Relaxed structures: P21/c SrNb2O6(010) on F-43m AlP(110)

1 cell of SrNb2O6(010) on 4 of AlP(110), with [100] along [1-10]; the film is strained by +0.6% and −0.8% in the plane and +0.1% along its normal. The learned potential PET-MAD placed the film on the substrate, for up to three pairs of terminations. DFT then relaxed up to 6 Å on each side of the interface, with the rest of the substrate held and the rest of the film rigid, and the same atoms of each slab alone.

The interface (40 Al, 28 Nb, 84 O, 40 P and 14 Sr atoms), relaxed in r2SCAN+rVV10:
206
Lattice="7.7267 0 0 0 10.9272 0 0 0 51.84" pbc="T T F"
P 3.858 1.223 6.77
P 7.722 1.223 6.77
P 3.858 6.686 6.77
P 7.722 6.686 6.77
Al 1.927 2.326 7.378
Al 5.791 2.326 7.378
Al 1.927 7.79 7.378
Al 5.791 7.79 7.378
Al 3.863 0.003 8.793
Al 7.726 0.003 8.793
Al 3.863 5.467 8.793
Al 7.726 5.467 8.793
P 1.93 4.099 8.887
P 5.793 4.099 8.887
P 1.93 9.562 8.887
P 5.793 9.562 8.887
P 0 1.342 10.786
P 3.863 1.342 10.786
Al 1.933 2.717 10.825
Al 5.796 2.717 10.825
P 0 6.806 10.786
P 3.863 6.806 10.786
Al 1.933 8.181 10.825
Al 5.796 8.181 10.825
Al 0 0 12.732
Al 3.863 0 12.732
P 1.932 4.098 12.732
P 5.795 4.098 12.732
Al 0 5.464 12.732
Al 3.863 5.464 12.732
P 1.932 9.561 12.732
P 5.795 9.561 12.732
P 0 1.366 14.664
P 3.863 1.366 14.664
Al 1.932 2.732 14.664
Al 5.795 2.732 14.664
P 0 6.83 14.664
P 3.863 6.83 14.664
Al 1.932 8.195 14.664
Al 5.795 8.195 14.664
Al 0 0 16.596
Al 3.863 0 16.596
P 1.932 4.098 16.596
P 5.795 4.098 16.596
Al 0 5.464 16.596
Al 3.863 5.464 16.596
P 1.932 9.561 16.596
P 5.795 9.561 16.596
P 0 1.366 18.527
P 3.863 1.366 18.527
Al 1.932 2.732 18.527
Al 5.795 2.732 18.527
P 0 6.83 18.527
P 3.863 6.83 18.527
Al 1.932 8.195 18.527
Al 5.795 8.195 18.527
Al 7.716 5.345 20.39
Al 3.855 5.385 20.421
P 1.941 9.65 20.409
P 5.808 9.659 20.398
Al 0.008 0.1 20.525
Al 3.876 0.091 20.543
P 1.936 4.005 20.496
P 5.767 4.008 20.515
Al 1.902 8.077 22.14
P 7.702 6.784 22.202
Al 5.797 8.128 22.154
P 3.873 6.826 22.261
P 7.704 1.479 22.549
Al 1.977 2.822 22.589
Al 5.764 2.862 22.641
P 3.867 1.356 22.65
P 1.76 9.326 24.071
Al 7.584 10.696 24.146
Al 0.086 5.618 24.224
P 5.755 9.219 24.175
Al 4.001 5.736 24.337
Al 3.799 10.516 24.303
P 2.046 4.338 24.376
P 5.861 4.278 24.56
O 0.189 6.804 25.63
O 4.093 6.873 25.879
O 0.077 10.717 25.951
O 4.019 10.454 26.142
Nb 0.397 8.613 26.179
O 2.252 1.5 26.479
Nb 4.357 8.575 26.708
O 1.992 8.53 26.974
Nb 0.461 1.43 27.126
O 6.209 8.467 27.102
Nb 4.137 1.372 27.24
O 6.037 1.388 27.157
Sr 2.203 4.987 27.19
Sr 6.152 5.62 27.324
O 0.445 3.25 27.792
O 3.888 3.169 27.871
O 0.658 0.543 28.63
O 3.989 5.714 28.637
O 4.076 8.497 28.64
O 3.941 0.461 28.738
O 0.489 5.832 28.662
O 6.081 4.065 29.233
O 0.315 8.779 29.317
Sr 6.207 10.623 29.599
Nb 4.256 3.818 29.738
Nb 0.276 3.854 29.78
O 6.066 7.025 29.828
O 2.219 3.852 29.924
Nb 4.197 6.981 30.029
Nb 0.351 7.141 30.064
Sr 2.234 10.245 30.111
O 2.277 7.162 30.483
O 7.641 2.292 30.708
O 4.558 2.32 30.764
O 0.108 5.151 31.148
O 4.315 5.208 31.111
O 0.035 10.568 31.501
O 4.419 10.577 31.494
O 2.213 1.341 31.936
O 4.547 7.703 31.956
O 7.659 7.691 31.985
Nb 3.977 1.502 32.516
Sr 2.229 4.973 32.526
Nb 0.194 1.514 32.561
O 2.24 9.271 32.553
O 6.083 1.531 32.893
Sr 6.094 5.843 32.921
Nb 0.404 9.292 32.889
Nb 4.347 9.31 32.931
O 0.665 3.119 33.46
O 3.777 3.11 33.488
O 6.109 9.47 33.514
O 0.562 0.241 33.95
O 3.904 0.232 33.953
O 0.559 5.705 34.296
O 3.907 5.695 34.293
O 6.109 4.004 34.727
O 0.668 8.583 34.782
O 3.771 8.57 34.751
Sr 6.094 0.372 35.326
Nb 4.347 3.847 35.313
Nb 0.401 3.829 35.355
O 6.083 7.008 35.351
O 2.239 3.812 35.688
Nb 0.195 6.979 35.684
Nb 3.977 6.966 35.728
Sr 2.23 10.435 35.717
O 4.548 2.241 36.29
O 7.656 2.227 36.26
O 2.213 6.799 36.308
O 0.032 5.105 36.741
O 4.421 5.115 36.748
O 0.035 10.568 37.095
O 4.419 10.577 37.088
O 2.213 1.341 37.53
O 4.547 7.703 37.55
O 7.659 7.691 37.579
Nb 3.977 1.502 38.11
Sr 2.229 4.973 38.121
O 2.24 9.271 38.147
Nb 0.194 1.514 38.155
O 6.083 1.531 38.487
Sr 6.094 5.843 38.515
Nb 0.404 9.292 38.483
Nb 4.347 9.31 38.525
O 0.665 3.119 39.054
O 3.777 3.11 39.082
O 6.109 9.47 39.108
O 0.562 0.241 39.544
O 3.904 0.232 39.547
O 0.517 5.726 39.908
O 3.947 5.71 39.909
O 6.107 3.948 40.337
O 3.765 8.563 40.35
O 0.682 8.576 40.372
Nb 0.371 3.811 40.937
Nb 4.314 3.829 40.904
Sr 6.103 0.454 40.964
O 2.232 3.847 41.24
O 6.089 6.995 41.169
Nb 0.275 7.007 41.331
Sr 2.245 10.643 41.289
Nb 4.009 6.997 41.358
O 0.073 2.187 41.836
O 4.391 2.204 41.842
O 2.213 6.736 41.871
O 0.036 5.043 42.36
O 4.406 5.054 42.365
O 0.096 10.358 42.547
O 4.43 10.352 42.542
O 2.232 1.373 43.28
O 0.093 7.559 43.287
O 4.352 7.562 43.28
Sr 2.229 4.792 43.59
O 6.091 1.529 43.728
Nb 0.31 1.653 43.848
Nb 4.14 1.664 43.848
Sr 6.085 5.928 43.834
Nb 0.299 9.412 44.063
Nb 4.278 9.419 44.072
O 2.235 9.142 44.185
O 0.524 3.249 44.616
O 3.938 3.258 44.623
O 6.099 9.088 44.702
O 0.391 0.152 45.071
O 4.061 0.155 45.064

The strained slab of P21/c SrNb2O6(010) alone (28 Nb, 84 O and 14 Sr atoms), relaxed in r2SCAN+rVV10:
126
Lattice="7.7267 0 0 0 10.9272 0 0 0 33.6" pbc="T T F"
O 0.22 10.629 7.234
O 4.281 10.628 7.242
O 2.235 1.694 7.596
O 0.095 7.545 7.727
O 4.387 7.538 7.719
O 6.099 1.66 8.087
Nb 0.306 1.368 8.224
Nb 4.058 1.364 8.217
Sr 2.249 4.876 8.461
Nb 0.301 9.146 8.487
Nb 4.197 9.138 8.486
O 2.243 9.289 8.607
Sr 6.103 5.999 8.737
O 0.532 3.201 9.05
O 3.963 3.201 9.056
O 6.1 9.418 9.053
O 0.486 0.417 9.743
O 3.925 0.426 9.748
O 0.569 5.72 9.959
O 3.924 5.713 9.957
O 6.122 4.037 10.438
O 0.541 8.595 10.494
O 3.938 8.585 10.487
Sr 6.085 0.158 11.04
Nb 0.336 3.771 10.985
Nb 4.324 3.786 10.959
O 6.1 6.941 11.075
O 2.246 3.754 11.181
Nb 0.242 6.968 11.389
Nb 4.026 6.96 11.421
Sr 2.225 10.366 11.351
O 7.647 2.207 11.95
O 4.569 2.223 11.977
O 2.226 6.848 11.976
O 0.092 5.068 12.405
O 4.386 5.081 12.406
O 0.043 10.543 12.782
O 4.426 10.551 12.775
O 2.221 1.315 13.217
O 4.554 7.677 13.236
O 7.667 7.665 13.266
Nb 0.201 1.488 13.841
Nb 3.984 1.476 13.797
Sr 2.237 4.947 13.807
O 2.247 9.245 13.834
O 6.091 1.506 14.174
Sr 6.102 5.818 14.201
Nb 0.412 9.266 14.17
Nb 4.354 9.284 14.212
O 0.673 3.093 14.74
O 3.785 3.085 14.769
O 6.117 9.444 14.795
O 0.569 0.215 15.23
O 3.912 0.206 15.234
O 0.567 5.679 15.576
O 3.914 5.669 15.573
O 6.117 3.978 16.008
O 3.779 8.544 16.032
O 0.676 8.557 16.063
Sr 6.102 0.346 16.607
Nb 0.408 3.803 16.635
Nb 4.355 3.821 16.593
O 6.091 6.982 16.632
O 2.247 3.787 16.969
Nb 3.984 6.94 17.009
Nb 0.203 6.953 16.964
Sr 2.237 10.409 16.998
O 7.664 2.201 17.541
O 4.556 2.215 17.571
O 2.221 6.773 17.588
O 0.039 5.08 18.022
O 4.429 5.09 18.029
O 0.043 10.543 18.376
O 4.426 10.551 18.369
O 2.221 1.315 18.811
O 4.554 7.677 18.83
O 7.667 7.665 18.86
Nb 0.201 1.488 19.435
Nb 3.984 1.476 19.391
Sr 2.237 4.947 19.401
O 2.247 9.245 19.428
O 6.091 1.506 19.768
Sr 6.102 5.818 19.795
Nb 0.412 9.266 19.764
Nb 4.354 9.284 19.806
O 0.673 3.093 20.334
O 3.785 3.085 20.363
O 6.117 9.444 20.389
O 0.569 0.215 20.824
O 3.912 0.206 20.828
O 0.525 5.701 21.189
O 3.955 5.684 21.19
O 6.114 3.922 21.618
O 3.772 8.537 21.63
O 0.689 8.55 21.652
Sr 6.111 0.428 22.245
Nb 0.378 3.785 22.217
Nb 4.321 3.803 22.184
O 6.097 6.969 22.449
O 2.24 3.821 22.52
Nb 0.282 6.981 22.612
Nb 4.016 6.971 22.639
Sr 2.253 10.618 22.57
O 0.081 2.161 23.116
O 4.398 2.178 23.123
O 2.22 6.71 23.151
O 0.044 5.017 23.64
O 4.414 5.028 23.645
O 0.103 10.332 23.827
O 4.438 10.326 23.823
O 2.24 1.347 24.561
O 0.101 7.533 24.568
O 4.359 7.536 24.561
Sr 2.237 4.766 24.87
O 6.098 1.503 25.009
Nb 0.318 1.627 25.128
Nb 4.148 1.638 25.128
Sr 6.092 5.902 25.115
Nb 0.306 9.386 25.344
Nb 4.285 9.394 25.352
O 2.243 9.116 25.466
O 0.531 3.223 25.896
O 3.945 3.232 25.904
O 6.106 9.063 25.982
O 4.069 0.129 26.344
O 0.398 0.126 26.352
